Relaxed structures from a DFT study of Ir(CH2CHCCH2) adsorbed on Ir(211)

They can include metastable forms and reference structures, such as a clean host or a free molecule. Learned potentials proposed many of the starting structures, and made any amorphous part.

A slab (C4H5Ir73), relaxed in rev-vdW-DF2 with the first 36 atoms held:
82
Lattice="10.5678 0 0 -2.1136 10.3543 0 0 0 25" pbc="T T F"
Ir 9.511 0.863 6
Ir 7.397 2.589 6
Ir 5.284 4.314 6
Ir 3.17 6.04 6
Ir 1.057 7.766 6
Ir -1.057 9.492 6
Ir 3.523 0 6.788
Ir 1.409 1.726 6.788
Ir -0.705 3.451 6.788
Ir 7.75 5.177 6.788
Ir 5.636 6.903 6.788
Ir 3.523 8.629 6.788
Ir 5.988 0.863 7.575
Ir 3.875 2.589 7.575
Ir 1.761 4.314 7.575
Ir -0.352 6.04 7.575
Ir 8.102 7.766 7.575
Ir 5.988 9.492 7.575
Ir 0 0 8.363
Ir 8.454 1.726 8.363
Ir 6.341 3.451 8.363
Ir 4.227 5.177 8.363
Ir 2.114 6.903 8.363
Ir 0 8.629 8.363
Ir 2.466 0.863 9.151
Ir 0.352 2.589 9.151
Ir 8.806 4.314 9.151
Ir 6.693 6.04 9.151
Ir 4.579 7.766 9.151
Ir 2.466 9.492 9.151
Ir 7.045 0 9.938
Ir 4.932 1.726 9.938
Ir 2.818 3.451 9.938
Ir 0.705 5.177 9.938
Ir -1.409 6.903 9.938
Ir 7.045 8.629 9.938
Ir 9.491 0.844 10.718
Ir 7.386 2.572 10.723
Ir 5.275 4.296 10.712
Ir 3.154 6.024 10.725
Ir 1.042 7.749 10.714
Ir -1.07 9.47 10.726
Ir 1.388 1.709 11.455
Ir 9.841 3.426 11.464
Ir 7.731 5.152 11.464
Ir 5.623 6.881 11.455
Ir 3.502 8.611 11.474
Ir 1.394 10.325 11.479
Ir 3.89 2.588 12.248
Ir -0.361 6.032 12.237
Ir 5.984 0.856 12.277
Ir 1.77 4.312 12.26
Ir 8.097 7.774 12.265
Ir 5.982 9.517 12.292
Ir -0.002 0.009 13.123
Ir 8.463 1.729 13.148
Ir 6.339 3.455 13.143
Ir 4.242 5.176 13.125
Ir 2.171 6.891 13.105
Ir -0.035 8.671 13.151
Ir 2.428 0.904 13.771
Ir 0.349 2.595 13.787
Ir 8.805 4.312 13.787
Ir 6.696 6.019 13.783
Ir 4.62 7.735 13.779
Ir 2.39 9.472 13.92
Ir 2.782 3.396 14.505
Ir 0.681 5.13 14.537
Ir 7.012 8.54 14.516
Ir 4.898 1.735 14.57
Ir 9.121 6.872 14.553
Ir 4.911 10.249 14.589
Ir 1.002 7.539 15.26
C 5.399 0.411 16.039
C 2.183 9.766 16.131
H 1.234 10.289 16.311
C 6.669 0.353 16.689
H 3.144 7.905 16.807
C 2.172 8.417 16.751
H 7.21 1.283 16.886
H 4.748 9.899 17.404
H 1.604 8.344 17.694

A slab (C4H5Ir73), relaxed in rev-vdW-DF2 with the first 36 atoms held:
82
Lattice="10.5678 0 0 -2.1136 10.3543 0 0 0 25" pbc="T T F"
Ir 9.511 0.863 6
Ir 7.397 2.589 6
Ir 5.284 4.314 6
Ir 3.17 6.04 6
Ir 1.057 7.766 6
Ir -1.057 9.492 6
Ir 3.523 0 6.788
Ir 1.409 1.726 6.788
Ir -0.705 3.451 6.788
Ir 7.75 5.177 6.788
Ir 5.636 6.903 6.788
Ir 3.523 8.629 6.788
Ir 5.988 0.863 7.575
Ir 3.875 2.589 7.575
Ir 1.761 4.314 7.575
Ir -0.352 6.04 7.575
Ir 8.102 7.766 7.575
Ir 5.988 9.492 7.575
Ir 0 0 8.363
Ir 8.454 1.726 8.363
Ir 6.341 3.451 8.363
Ir 4.227 5.177 8.363
Ir 2.114 6.903 8.363
Ir 0 8.629 8.363
Ir 2.466 0.863 9.151
Ir 0.352 2.589 9.151
Ir 8.806 4.314 9.151
Ir 6.693 6.04 9.151
Ir 4.579 7.766 9.151
Ir 2.466 9.492 9.151
Ir 7.045 0 9.938
Ir 4.932 1.726 9.938
Ir 2.818 3.451 9.938
Ir 0.705 5.177 9.938
Ir -1.409 6.903 9.938
Ir 7.045 8.629 9.938
Ir 9.501 0.841 10.719
Ir 7.38 2.567 10.719
Ir 5.266 4.299 10.715
Ir 3.163 6.03 10.709
Ir 1.044 7.746 10.716
Ir -1.062 9.466 10.69
Ir 1.385 1.704 11.479
Ir 9.847 3.421 11.469
Ir 7.731 5.161 11.457
Ir 5.622 6.887 11.461
Ir 3.512 8.606 11.46
Ir 1.396 10.327 11.47
Ir 1.77 4.323 12.249
Ir 5.995 0.863 12.257
Ir 3.882 2.594 12.267
Ir -0.344 6.052 12.264
Ir 8.092 7.787 12.275
Ir 5.988 9.487 12.269
Ir 8.421 1.756 13.095
Ir 6.342 3.452 13.13
Ir 2.114 6.909 13.148
Ir -0.008 8.633 13.117
Ir -2.081 10.333 13.134
Ir 4.232 5.18 13.155
Ir 2.478 0.847 13.796
Ir 8.796 4.33 13.785
Ir 6.688 6.018 13.771
Ir 4.557 7.74 13.768
Ir 2.478 9.483 13.784
Ir 0.335 2.564 13.879
Ir 4.883 1.659 14.505
Ir 2.76 3.37 14.499
Ir 0.637 5.111 14.501
Ir 9.11 6.827 14.509
Ir 7.036 8.56 14.614
Ir 4.865 10.318 14.63
Ir 9.445 0.85 15.279
H 7.536 2.374 16.418
C 5.764 9.894 16.416
H 5.353 7.758 16.576
C 6.165 8.494 16.579
C 8.45 1.954 16.851
C 8.512 0.568 17.199
H 9.055 2.649 17.438
H 6.906 8.294 17.369
H 9.177 0.241 18.01

A slab (C4H5Ir73), relaxed in rev-vdW-DF2 with the first 36 atoms held:
82
Lattice="10.5678 0 0 -2.1136 10.3543 0 0 0 25" pbc="T T F"
Ir 9.511 0.863 6
Ir 7.397 2.589 6
Ir 5.284 4.314 6
Ir 3.17 6.04 6
Ir 1.057 7.766 6
Ir -1.057 9.492 6
Ir 3.523 0 6.788
Ir 1.409 1.726 6.788
Ir -0.705 3.451 6.788
Ir 7.75 5.177 6.788
Ir 5.636 6.903 6.788
Ir 3.523 8.629 6.788
Ir 5.988 0.863 7.575
Ir 3.875 2.589 7.575
Ir 1.761 4.314 7.575
Ir -0.352 6.04 7.575
Ir 8.102 7.766 7.575
Ir 5.988 9.492 7.575
Ir 0 0 8.363
Ir 8.454 1.726 8.363
Ir 6.341 3.451 8.363
Ir 4.227 5.177 8.363
Ir 2.114 6.903 8.363
Ir 0 8.629 8.363
Ir 2.466 0.863 9.151
Ir 0.352 2.589 9.151
Ir 8.806 4.314 9.151
Ir 6.693 6.04 9.151
Ir 4.579 7.766 9.151
Ir 2.466 9.492 9.151
Ir 7.045 0 9.938
Ir 4.932 1.726 9.938
Ir 2.818 3.451 9.938
Ir 0.705 5.177 9.938
Ir -1.409 6.903 9.938
Ir 7.045 8.629 9.938
Ir 9.499 0.842 10.705
Ir 7.391 2.565 10.711
Ir 5.271 4.295 10.709
Ir 3.15 6.024 10.715
Ir 1.048 7.75 10.711
Ir -1.069 9.472 10.72
Ir 1.386 1.7 11.464
Ir 9.841 3.426 11.478
Ir 7.738 5.149 11.471
Ir 5.612 6.884 11.462
Ir 3.499 8.608 11.458
Ir 1.395 10.329 11.459
Ir 5.984 0.864 12.247
Ir 3.878 2.598 12.252
Ir 1.775 4.312 12.282
Ir -0.351 6.044 12.254
Ir 8.114 7.778 12.257
Ir 5.986 9.504 12.259
Ir 10.555 0.005 13.131
Ir 6.331 3.494 13.065
Ir 4.227 5.179 13.091
Ir 0.001 8.634 13.146
Ir 8.461 1.729 13.174
Ir 2.112 6.897 13.158
Ir 2.43 0.853 13.772
Ir 0.37 2.581 13.801
Ir 6.682 6.067 13.786
Ir 4.568 7.762 13.784
Ir 2.466 9.439 13.783
Ir 8.796 4.29 13.884
Ir 0.646 5.119 14.506
Ir 9.095 6.837 14.503
Ir 6.989 8.567 14.505
Ir 4.916 10.311 14.531
Ir 4.798 1.574 14.562
Ir 2.833 3.407 14.565
Ir 7.236 2.563 15.313
H 4.689 4.804 15.922
C 4.249 3.817 16.141
C 5.217 2.695 16.162
C 6.212 2.304 17.145
H 3.664 3.855 17.078
H 7.044 4.334 17.341
C 7.257 3.262 17.363
H 6.264 1.284 17.535
H 8.126 2.968 17.955

A slab (C4H5Ir73), relaxed in rev-vdW-DF2 with the first 36 atoms held:
82
Lattice="10.5678 0 0 -2.1136 10.3543 0 0 0 25" pbc="T T F"
Ir 9.511 0.863 6
Ir 7.397 2.589 6
Ir 5.284 4.314 6
Ir 3.17 6.04 6
Ir 1.057 7.766 6
Ir -1.057 9.492 6
Ir 3.523 0 6.788
Ir 1.409 1.726 6.788
Ir -0.705 3.451 6.788
Ir 7.75 5.177 6.788
Ir 5.636 6.903 6.788
Ir 3.523 8.629 6.788
Ir 5.988 0.863 7.575
Ir 3.875 2.589 7.575
Ir 1.761 4.314 7.575
Ir -0.352 6.04 7.575
Ir 8.102 7.766 7.575
Ir 5.988 9.492 7.575
Ir 0 0 8.363
Ir 8.454 1.726 8.363
Ir 6.341 3.451 8.363
Ir 4.227 5.177 8.363
Ir 2.114 6.903 8.363
Ir 0 8.629 8.363
Ir 2.466 0.863 9.151
Ir 0.352 2.589 9.151
Ir 8.806 4.314 9.151
Ir 6.693 6.04 9.151
Ir 4.579 7.766 9.151
Ir 2.466 9.492 9.151
Ir 7.045 0 9.938
Ir 4.932 1.726 9.938
Ir 2.818 3.451 9.938
Ir 0.705 5.177 9.938
Ir -1.409 6.903 9.938
Ir 7.045 8.629 9.938
Ir 9.494 0.847 10.717
Ir 7.381 2.575 10.714
Ir 5.272 4.292 10.711
Ir 3.158 6.023 10.719
Ir 1.036 7.753 10.714
Ir -1.077 9.474 10.697
Ir 1.39 1.702 11.463
Ir 9.843 3.433 11.455
Ir 7.737 5.152 11.457
Ir 5.625 6.874 11.465
Ir 3.504 8.615 11.464
Ir 1.386 10.324 11.48
Ir 5.975 0.864 12.266
Ir 3.876 2.602 12.275
Ir 1.771 4.309 12.268
Ir -0.348 6.021 12.26
Ir 8.126 7.764 12.268
Ir 6 9.507 12.258
Ir 6.332 3.458 13.148
Ir 4.227 5.178 13.111
Ir 2.149 6.903 13.05
Ir -2.11 10.344 13.131
Ir 8.455 1.727 13.153
Ir -0.008 8.662 13.189
Ir 2.446 0.889 13.798
Ir 0.334 2.544 13.757
Ir 8.754 4.296 13.766
Ir 6.703 6.037 13.791
Ir 4.612 7.765 13.781
Ir 2.452 9.46 13.877
Ir 4.858 1.666 14.512
Ir 9.158 6.87 14.538
Ir 7.004 8.57 14.507
Ir 4.882 10.287 14.506
Ir 2.803 3.458 14.606
Ir 0.577 5.077 14.582
Ir 1.088 7.581 15.319
H 3.501 6.371 15.969
C 2.043 4.738 16.075
C 2.501 6.135 16.351
C 0.787 4.309 16.625
H 0.556 3.245 16.679
C 1.9 7.068 17.244
H 0.265 4.924 17.366
H 2.519 7.887 17.622
H 1.093 6.76 17.916

A slab (C4H5Ir73), relaxed in rev-vdW-DF2 with the first 36 atoms held:
82
Lattice="10.5678 0 0 -2.1136 10.3543 0 0 0 25" pbc="T T F"
Ir 9.511 0.863 6
Ir 7.397 2.589 6
Ir 5.284 4.314 6
Ir 3.17 6.04 6
Ir 1.057 7.766 6
Ir -1.057 9.492 6
Ir 3.523 0 6.788
Ir 1.409 1.726 6.788
Ir -0.705 3.451 6.788
Ir 7.75 5.177 6.788
Ir 5.636 6.903 6.788
Ir 3.523 8.629 6.788
Ir 5.988 0.863 7.575
Ir 3.875 2.589 7.575
Ir 1.761 4.314 7.575
Ir -0.352 6.04 7.575
Ir 8.102 7.766 7.575
Ir 5.988 9.492 7.575
Ir 0 0 8.363
Ir 8.454 1.726 8.363
Ir 6.341 3.451 8.363
Ir 4.227 5.177 8.363
Ir 2.114 6.903 8.363
Ir 0 8.629 8.363
Ir 2.466 0.863 9.151
Ir 0.352 2.589 9.151
Ir 8.806 4.314 9.151
Ir 6.693 6.04 9.151
Ir 4.579 7.766 9.151
Ir 2.466 9.492 9.151
Ir 7.045 0 9.938
Ir 4.932 1.726 9.938
Ir 2.818 3.451 9.938
Ir 0.705 5.177 9.938
Ir -1.409 6.903 9.938
Ir 7.045 8.629 9.938
Ir 9.493 0.848 10.715
Ir 7.383 2.575 10.722
Ir 5.271 4.294 10.713
Ir 3.151 6.024 10.726
Ir 1.041 7.75 10.714
Ir -1.071 9.471 10.724
Ir 1.386 1.709 11.455
Ir 9.838 3.428 11.466
Ir 7.727 5.156 11.462
Ir 5.621 6.884 11.456
Ir 3.499 8.615 11.474
Ir 1.391 10.33 11.479
Ir -0.366 6.036 12.237
Ir 5.991 0.853 12.279
Ir 3.898 2.587 12.277
Ir 1.77 4.309 12.256
Ir 8.098 7.774 12.266
Ir 5.986 9.511 12.259
Ir 10.558 0.008 13.124
Ir 8.457 1.722 13.141
Ir 6.344 3.465 13.143
Ir 4.241 5.187 13.124
Ir 2.167 6.891 13.104
Ir -0.042 8.676 13.157
Ir 2.418 0.901 13.776
Ir 0.338 2.593 13.786
Ir 8.799 4.318 13.787
Ir 6.694 6.03 13.785
Ir 4.617 7.747 13.776
Ir 2.39 9.465 13.925
Ir 2.75 3.409 14.505
Ir 0.677 5.136 14.534
Ir 6.987 8.57 14.512
Ir 4.885 1.757 14.558
Ir 9.113 6.876 14.552
Ir 4.883 10.25 14.607
Ir 1.006 7.55 15.254
C 5.618 0.321 16.051
C 2.326 9.768 16.148
H 1.426 10.334 16.438
C 5.556 1.627 16.637
H 6.467 2.221 16.742
H 3.228 7.843 16.687
C 2.27 8.386 16.69
H 4.771 1.835 17.375
H 1.744 8.303 17.657
